Relaxed surfaces of TeAs15Ga4Al12 (I-43m)

Miller indices refer to the conventional cell with roughly a = 11.4 Å. A slab's termination, or an adsorbate's site, needn't be the most stable one. Unless it was free, the lattice is the bulk crystal's, which may come from another functional.

A (110) slab (24 Al, 30 As, 8 Ga and 2 Te atoms), relaxed in r2SCAN with the first 32 atoms held:
64
Lattice="9.8834 0 0 -3.2945 9.3182 0 0 0 28.3988" pbc="T T F"
Ga 5.686 8.042 10.988
As 3.317 1.182 11.152
Al 5.778 1.17 11.172
As 0.009 3.521 11.152
Al 2.472 3.496 11.198
Al -0.823 5.838 11.172
As 6.598 5.784 11.173
As 3.254 8.149 11.173
Te 0 0 13.199
Ga 2.708 0 13.199
As 6.549 2.339 13.199
Ga -0.903 2.553 13.199
As 3.294 4.659 13.199
Al 5.751 4.668 13.199
As 0.022 6.954 13.199
Al 2.484 6.978 13.199
As 3.317 1.182 15.246
Al 5.778 1.17 15.226
As 0.009 3.521 15.246
Al 2.472 3.496 15.2
Al -0.823 5.838 15.226
As 6.598 5.784 15.225
As 3.254 8.149 15.225
Ga 5.686 8.042 15.41
As 6.589 2.33 17.234
Al 9.045 2.325 17.227
Al 5.766 4.644 17.241
As 3.303 4.672 17.196
As 0 6.989 17.234
Al 2.456 6.984 17.241
Al -0.823 9.303 17.227
As 0.009 0.013 17.272
As 3.21 1.057 6.966
As -0.073 3.379 6.966
As 6.508 5.693 6.951
As 3.199 8.033 6.951
Al 5.507 0.793 7.689
Ga 2.216 3.134 7.706
Al -1.088 5.456 7.689
Al 5.494 7.769 7.658
As 0.022 0.032 9.14
Al 2.503 0.028 9.079
Al -0.808 2.37 9.079
Al 5.787 4.688 9.069
Al 2.491 7.019 9.069
As 6.609 2.353 9.188
As 3.314 4.687 9.217
As 0.016 7.015 9.188
As 3.33 1.153 19.214
Ga 2.429 3.435 19.155
As -0.023 3.524 19.214
As 6.626 5.894 19.183
As 3.349 8.212 19.183
Al 5.82 1.232 19.326
Al -0.779 5.898 19.326
Al 5.833 8.25 19.397
Ga 5.709 4.214 20.615
Ga 2.07 6.787 20.615
Al 8.802 1.899 20.683
Al -1.144 8.932 20.683
As 6.535 2.173 21.501
Te 3.228 4.565 21.477
As -0.129 6.886 21.501
As 6.513 9.211 21.542

A (110) slab (24 Al, 30 As, 8 Ga and 2 Te atoms), relaxed in r2SCAN with the first 32 atoms held:
64
Lattice="9.8834 0 0 -3.2945 9.3182 0 0 0 28.6141" pbc="T T F"
Te 0 0 11.203
Ga 2.708 0 11.203
As 6.549 2.339 11.203
Ga -0.903 2.553 11.203
As 3.294 4.659 11.203
Al 5.751 4.668 11.203
As 0.022 6.954 11.203
Al 2.484 6.978 11.203
Al 5.778 1.17 13.23
Al 2.472 3.496 13.204
Al -0.823 5.838 13.23
As 6.598 5.784 13.229
As 3.254 8.149 13.229
As 3.317 1.182 13.251
As 0.009 3.521 13.251
Ga 5.686 8.042 13.414
As 6.589 2.33 15.238
Al 9.045 2.325 15.231
Al 5.766 4.644 15.245
As 3.303 4.672 15.2
As 0 6.989 15.238
Al 2.456 6.984 15.245
Al -0.823 9.303 15.231
As 0.009 0.013 15.276
Ga 2.392 3.382 17.062
As 3.303 1.125 17.247
Al 5.766 1.179 17.246
As -0.04 3.49 17.247
Al -0.811 5.829 17.246
As 6.611 5.841 17.225
As 3.303 8.18 17.225
Al 5.766 8.155 17.272
As 6.517 2.215 6.936
As -0.084 6.882 6.936
As 6.532 9.238 6.924
As 3.207 4.535 6.965
Al 8.782 1.965 7.713
Al 5.486 4.255 7.715
Al 2.183 6.591 7.715
Al -1.075 8.935 7.713
Ga 5.71 8.075 8.893
Al 5.827 1.231 9.068
Al 2.517 3.56 9.109
Al -0.782 5.904 9.068
As 3.341 1.208 9.18
As 0.025 3.553 9.18
As 6.619 5.813 9.202
As 3.275 8.178 9.202
As 0.022 0.031 19.247
As 6.618 2.343 19.233
As 0.003 7.021 19.233
Te 3.3 4.667 19.256
Al 2.499 0.04 19.354
Al -0.796 2.37 19.354
Ga 6.04 4.734 19.355
Ga 2.45 7.273 19.355
Al 5.496 0.796 20.727
Al -1.081 5.447 20.727
Al 5.522 7.81 20.766
Ga 2.081 2.942 20.87
As 3.216 0.958 21.532
As -0.169 3.351 21.532
As 6.528 5.738 21.526
As 3.234 8.067 21.526

A (321) slab (48 Al, 60 As, 16 Ga and 4 Te atoms), relaxed in r2SCAN with the first 64 atoms held:
128
Lattice="9.8834 0 0 -3.2945 24.6536 0 0 0 28.7323" pbc="T T F"
As 6.611 4.81 11.707
Al 9.073 4.832 11.699
As 3.303 11.041 11.715
Al 5.766 11.002 11.68
As 0.009 17.194 11.728
Al 2.472 17.153 11.694
Al -0.811 23.335 11.685
As 6.611 23.339 11.662
Ga 2.392 20.963 12.312
As 0 2.641 12.458
Al 2.456 2.649 12.456
Al -0.811 8.813 12.465
As 6.611 8.831 12.481
As 3.294 14.968 12.458
Al 5.751 14.967 12.467
As -0.04 21.124 12.452
Ga 5.686 0.652 13.148
As 3.254 0.449 13.218
As -0.04 6.602 13.23
Al -0.823 12.755 13.233
As 6.598 12.766 13.181
As 3.303 18.891 13.226
Al 5.766 18.94 13.207
Ga 2.392 6.561 13.44
As 6.598 16.745 13.946
As 3.303 4.368 14.004
Al 5.766 4.419 13.988
As 0 10.566 13.983
Al 2.456 10.559 13.978
Al -0.823 16.736 13.999
Te 3.294 22.893 13.983
Ga 6.003 22.893 13.983
Al 9.061 2.197 14.73
Al 5.766 8.348 14.744
As 0.022 14.535 14.712
Al 2.484 14.53 14.735
Al -0.811 20.681 14.749
As 6.598 2.236 14.765
As 3.303 8.389 14.778
As 6.611 20.659 14.757
Ga 5.686 12.158 15.362
As 0.022 0.026 15.531
Al 2.484 0.008 15.515
As 6.589 6.163 15.508
Al 9.045 6.162 15.517
As 3.254 12.32 15.502
As 0 18.49 15.508
Al 2.456 18.498 15.506
As 0.009 3.962 16.231
Ga 5.686 16.5 16.198
Al 2.472 3.95 16.283
Al -0.823 10.136 16.257
As 6.598 10.086 16.276
As 3.254 16.298 16.268
As -0.04 22.451 16.28
Ga 2.392 22.41 16.491
As 3.294 1.761 17.033
Al 5.751 1.755 17.028
As 0.009 7.94 16.996
Al 2.472 7.931 17.049
Ga -0.586 14.088 17.033
Te 6.589 14.088 17.033
Al 5.766 20.267 17.038
As 3.303 20.217 17.054
As 3.268 24.152 6.961
Te -0.096 15.709 7.667
As 6.501 21.859 7.733
Ga 5.467 24.093 7.774
As 3.255 13.386 8.523
Ga 2.305 15.555 8.451
As -0.154 19.663 8.462
Al -1.114 21.895 8.47
As -0.114 1.528 8.576
Al 2.122 19.867 9.088
Al 2.159 1.225 9.236
Al 2.546 23.854 9.155
As 6.475 11.225 9.303
Al 5.534 13.419 9.284
As 3.244 17.653 9.333
As 0.066 23.784 9.401
Al 5.579 17.551 9.93
As -0.207 9.07 10.043
Al -1.121 11.314 10.021
Al 5.807 21.6 10.044
As 3.129 3.251 10.123
As 3.314 21.65 10.145
Ga -0.752 15.442 10.17
As 6.634 15.402 10.16
Al 5.419 2.915 10.634
Te 3.095 6.883 10.699
Ga 2.05 9.291 10.71
Al -0.765 19.371 10.837
As 6.62 0.85 10.883
Al 9.118 0.939 10.851
Al 2.487 13.224 10.875
As 6.627 19.434 10.936
As 0.012 13.233 10.957
Ga 5.552 6.954 11.48
Al 2.154 11.338 17.468
Al 5.634 5.628 17.777
As 3.176 5.696 17.84
Al -0.78 17.911 17.783
As 6.627 18.09 17.76
As 3.304 24.232 17.816
As -0.134 11.829 17.926
Al 5.787 24.245 17.869
Ga 8.742 3.034 18.183
Al 5.404 9.125 18.21
Al 2.193 16.453 18.488
As 6.592 22.027 18.519
Al -0.828 22.052 18.601
As 6.445 3.44 18.678
As -0.087 15.778 18.745
As 3.132 9.598 18.76
Al 2.175 0.809 18.96
Ga 8.623 8.086 19.139
As 0.136 19.806 19.165
As -0.127 1.276 19.513
As 6.33 7.352 19.503
Al 2.83 19.764 19.524
Al 5.294 18.38 19.811
Al 2.179 23.295 19.778
Al 5.283 20.984 20.314
As -0.145 23.7 20.282
As 3.151 17.451 20.405
Ga -1.581 19.544 20.704
As 3.112 21.615 21.167
As 6.386 19.329 21.898
